Relaxed structures from a DFT study of the gas-phase ligand exchange Mo((CH3)3CN)2(N(CH3)2)2 + Si2H6 → MoH((CH3)3CN)2(N(CH3)2) + CH3N(CH3)SiH2SiH3

They can include metastable forms and fragments. Learned potentials proposed many of the starting structures.

A free molecule (10 C, 25 H, 1 Mo and 3 N atoms, singlet), relaxed in ωB97X-D3(BJ):
39
pbc="F F F"
Mo -1.209 0.492 0.018
C 0.936 -2.169 1.748
H 0.618 -1.738 2.71
H 1.445 -3.127 1.945
H 1.655 -1.478 1.282
C -0.275 -2.38 0.829
C 0.168 -2.954 -0.523
H 0.631 -3.946 -0.395
H -0.697 -3.052 -1.197
H 0.9 -2.286 -1
C -1.295 -3.315 1.495
H -2.179 -3.436 0.851
H -0.853 -4.308 1.677
H -1.626 -2.897 2.459
N -0.911 -1.098 0.624
C 0.92 0.291 -3.175
H 0.753 -0.757 -2.885
H 0.032 0.639 -3.723
H 1.791 0.337 -3.849
C 1.151 1.158 -1.93
C 2.36 0.648 -1.135
H 3.28 0.721 -1.737
H 2.213 -0.403 -0.846
H 2.493 1.242 -0.217
C 1.359 2.626 -2.332
H 1.507 3.25 -1.437
H 2.242 2.732 -2.982
H 0.478 3.002 -2.873
N -0.024 1.08 -1.091
C -2.058 1.38 2.752
H -2.981 1.918 3.034
H -1.28 1.622 3.501
H -2.26 0.302 2.792
N -1.632 1.767 1.414
C -1.329 3.188 1.317
H -0.995 3.44 0.301
H -2.226 3.791 1.547
H -0.534 3.474 2.031
H -2.569 0.245 -0.999

A free molecule (2 C, 11 H, 1 N and 2 Si atoms, singlet), relaxed in ωB97X-D3(BJ):
16
pbc="F F F"
C -1.927 -0.9 -0.532
H -1.958 -0.831 -1.63
H -1.963 -1.973 -0.256
H -2.843 -0.422 -0.14
N -0.745 -0.231 -0.018
C -0.673 -0.225 1.431
H -0.611 -1.245 1.86
H -1.565 0.266 1.86
H 0.211 0.336 1.773
Si 0.682 -0.168 -0.982
H 0.273 0.209 -2.363
H 1.405 -1.475 -1.104
Si 2.172 1.402 -0.115
H 3.296 1.596 -1.071
H 2.746 0.95 1.183
H 1.5 2.712 0.105
